Relaxed point defects in In3AlS5Se (P31)

Each is one defect in a periodic cell, named by the atoms that it adds and removes. Nearby atoms may have rearranged, and its site needn't be the most stable one. Unless it was free, the lattice is the bulk crystal's, which may come from another functional.

Zn in place of one In atom (Al9In26S45Se9Zn, charge +1), loosely relaxed in r2SCAN:
90
Lattice="10.4385 6.0267 0 0 12.0533 0 0 0 18.3921" pbc="T T T"
Zn 9.417 7.975 0.022
In 2.261 12.024 0.156
S 2.595 8.137 2.222
S 6.079 14.172 2.248
S 5.672 6.058 2.438
S 9.53 8.171 2.405
S 9.149 12.011 2.381
In 1.294 5.985 2.535
In 8.243 5.979 2.563
S 2.174 12.015 2.618
In 4.769 12.039 2.618
Se 2.658 3.759 2.849
Se 6.135 9.821 2.832
Se 9.628 15.814 2.813
Al 4.656 7.976 3.109
Al 8.159 13.955 3.072
Al 1.182 1.926 3.21
S 0.975 6.138 5.187
S 7.915 6.082 5.216
S 4.453 12.153 5.255
S 4.628 7.851 5.411
S 8.133 13.854 5.384
S 1.167 1.834 5.498
In 2.334 4.084 5.621
In 5.791 10.085 5.626
In 9.299 16.1 5.603
S 8.234 10.21 6.029
S 4.776 4.183 6.06
In 9.204 7.946 6.109
In 2.257 7.99 6.125
S 1.294 10.256 6.079
In 5.776 13.992 6.151
S 1.985 4.214 8.363
S 5.471 10.268 8.406
S 8.956 16.241 8.374
S 2.339 7.949 8.628
S 9.22 7.902 8.608
In 7.998 10.191 8.646
In 4.478 4.096 8.698
In 1.014 10.171 8.718
S 5.802 13.947 8.665
Se 9.256 12.502 8.894
Se 5.69 6.398 8.972
Se 2.213 12.524 9.099
Al 1.156 6.106 9.221
Al 8.048 6.06 9.209
Al 4.595 12.136 9.304
S 8.083 9.954 11.263
S 4.447 3.805 11.382
S 1.08 9.846 11.383
S 8.137 6.109 11.506
S 1.235 6.188 11.523
S 4.675 12.16 11.606
In 9.134 12.195 11.645
In 5.603 6.019 11.722
In 2.129 12.05 11.828
S 0.523 2.192 12.116
S 4.327 8.111 12.193
In 5.827 10.043 12.165
S 7.753 14.181 12.184
In 9.259 16.106 12.266
In 2.232 4.113 12.363
Se 9.727 8.013 14.028
S 5.821 5.731 14.449
S 9.422 11.87 14.357
S 2.351 11.751 14.5
S 6.192 9.994 14.636
S 2.467 4.08 14.84
In 4.617 7.921 14.843
In 8.057 13.953 14.841
S 9.347 16.206 14.766
Se 1.992 7.885 15.061
Al 8.394 10.053 15.067
Se 5.449 13.851 15.115
In 1.509 1.845 15.415
Al 4.71 4.032 15.395
Al 1.091 10.052 15.39
S 8.412 9.796 17.317
S 4.816 8.207 17.435
S 8.304 14.019 17.448
S 4.629 4.164 17.667
S 0.995 10.097 17.679
S 1.246 2.065 17.797
In 2.368 7.964 17.879
In 5.845 13.998 17.943
S 1.321 5.755 18.265
S 8.32 5.959 18.27
In 5.898 6.213 18.348
S 4.698 11.822 18.342
In 9.298 11.938 18.264

Zn in place of one In atom (Al9In26S45Se9Zn, charge -1), relaxed in r2SCAN:
90
Lattice="10.4385 6.0267 0 0 12.0533 0 0 0 18.3921" pbc="T T T"
S 6.082 14.169 2.245
S 2.601 8.153 2.264
S 5.692 6.058 2.444
S 9.559 8.216 2.371
In 8.28 6.036 2.517
In 4.743 12.043 2.544
S 2.167 12.095 2.464
S 9.156 12.06 2.466
In 1.294 6.011 2.559
Se 6.132 9.834 2.811
Se 9.623 15.841 2.812
Se 2.683 3.802 2.855
Al 4.675 7.97 3.105
Al 8.151 13.992 3.102
Al 1.194 1.967 3.162
S 0.995 6.113 5.222
S 7.965 6.1 5.197
S 4.475 12.138 5.206
S 4.673 7.85 5.407
S 8.139 13.874 5.403
S 1.21 1.825 5.458
In 2.372 4.072 5.642
In 5.852 10.092 5.606
In 9.33 16.108 5.604
S 1.333 10.204 6.041
S 8.295 10.209 6.035
S 4.816 4.186 6.06
In 9.256 7.949 6.113
In 2.303 7.953 6.132
In 5.771 13.981 6.129
S 2.082 4.193 8.381
S 5.561 10.217 8.351
S 9.041 16.233 8.352
S 2.382 7.897 8.629
S 9.333 7.883 8.61
S 5.856 13.912 8.626
In 4.582 4.104 8.727
In 1.104 10.141 8.712
In 8.065 10.137 8.697
Se 5.812 6.405 8.956
Se 2.344 12.432 8.955
Se 9.307 12.43 8.97
Al 8.151 6.044 9.231
Al 1.202 6.058 9.27
Al 4.674 12.071 9.257
S 8.146 9.844 11.321
S 4.672 3.829 11.366
S 1.188 9.86 11.356
S 8.274 6.076 11.517
S 4.793 12.116 11.548
S 1.328 6.092 11.561
In 5.757 6.04 11.782
In 9.247 12.031 11.81
In 2.27 12.074 11.796
S 0.939 2.064 12.128
S 4.427 8.098 12.171
S 7.902 14.089 12.174
In 2.425 3.989 12.313
In 5.926 10.039 12.305
In 9.376 16.049 12.279
S 5.725 5.718 14.505
S 9.231 11.706 14.514
S 2.234 11.777 14.529
Se 8.8 7.834 14.745
S 2.37 4.069 14.791
In 4.571 7.946 14.848
S 5.874 10.166 14.785
In 8.06 13.912 14.847
S 9.34 16.151 14.765
In 0.91 1.872 14.882
Se 1.959 7.866 15.076
Se 5.451 13.89 15.09
Al 4.555 4.022 15.403
Al 8.087 9.939 15.387
Al 1.087 10.058 15.402
S 1.108 2.128 17.484
S 4.784 8.177 17.479
S 8.29 14.108 17.489
S 4.558 4.155 17.693
S 8.1 9.964 17.669
S 1.008 10.132 17.693
In 2.338 7.991 17.89
In 5.83 14.025 17.887
S 1.26 5.8 18.305
S 8.31 6.007 18.286
In 5.886 6.175 18.335
Zn 9.372 8.078 18.278
S 4.659 11.872 18.287
In 9.233 12.02 18.349
In 2.21 12.217 18.349

Zn in place of one In atom (Al9In26S45Se9Zn, atomic moments summing to 0.6 μB), loosely relaxed in r2SCAN:
90
Lattice="10.4385 6.0267 0 0 12.0533 0 0 0 18.3921" pbc="T T T"
Zn 9.385 8.062 0.013
In 2.235 12.115 0.074
S 2.595 8.141 2.239
S 6.071 14.174 2.245
S 5.678 6.055 2.435
S 9.536 8.198 2.418
S 9.145 12.036 2.422
In 1.29 5.993 2.547
In 8.254 6.007 2.541
S 2.168 12.05 2.555
In 4.756 12.039 2.586
Se 2.668 3.776 2.846
Se 6.131 9.825 2.821
Se 9.614 15.829 2.799
Al 4.663 7.971 3.105
Al 8.147 13.975 3.08
Al 1.189 1.945 3.197
S 0.979 6.119 5.201
S 7.937 6.089 5.204
S 4.463 12.137 5.231
S 4.645 7.85 5.405
S 8.136 13.862 5.385
S 1.194 1.827 5.485
In 2.353 4.079 5.634
In 5.825 10.083 5.625
In 9.311 16.102 5.597
S 1.309 10.223 6.04
S 8.269 10.211 6.03
S 4.798 4.178 6.057
In 9.23 7.947 6.105
In 2.272 7.966 6.125
In 5.774 13.981 6.136
S 2.039 4.203 8.366
S 5.526 10.229 8.379
S 8.997 16.238 8.354
S 2.358 7.918 8.626
S 9.273 7.889 8.601
S 5.836 13.923 8.638
In 4.537 4.095 8.715
In 1.06 10.151 8.702
In 8.041 10.163 8.674
Se 5.743 6.408 8.949
Se 9.287 12.462 8.942
Se 2.297 12.456 8.959
Al 8.089 6.051 9.21
Al 1.183 6.076 9.254
Al 4.638 12.094 9.261
S 8.111 9.901 11.3
S 4.573 3.805 11.364
S 1.141 9.868 11.363
S 8.186 6.082 11.5
S 1.297 6.112 11.551
S 4.717 12.144 11.561
In 5.659 6.029 11.734
In 9.206 12.109 11.743
In 2.182 12.093 11.782
S 0.755 2.09 11.936
S 4.371 8.112 12.175
In 5.868 10.055 12.233
S 7.839 14.136 12.178
In 2.306 3.966 12.27
In 9.323 16.083 12.268
Se 9.281 8.026 14.313
S 5.768 5.738 14.472
S 2.284 11.794 14.525
S 9.328 11.812 14.462
S 6.03 10.093 14.72
S 2.426 4.047 14.771
In 4.582 7.946 14.839
In 8.061 13.956 14.847
S 9.34 16.205 14.765
Se 1.964 7.896 15.067
Se 5.457 13.871 15.101
Al 8.245 10.01 15.241
In 1.222 1.876 15.257
Al 4.634 4.027 15.386
Al 1.085 10.078 15.4
S 4.789 8.194 17.454
S 8.225 9.892 17.512
S 8.291 14.089 17.479
S 1.177 2.121 17.709
S 4.585 4.165 17.668
S 0.988 10.125 17.691
In 2.343 7.985 17.885
In 5.829 14.015 17.911
S 1.278 5.786 18.28
S 8.314 6.013 18.268
In 5.885 6.198 18.337
S 4.676 11.847 18.316
In 9.254 12 18.306
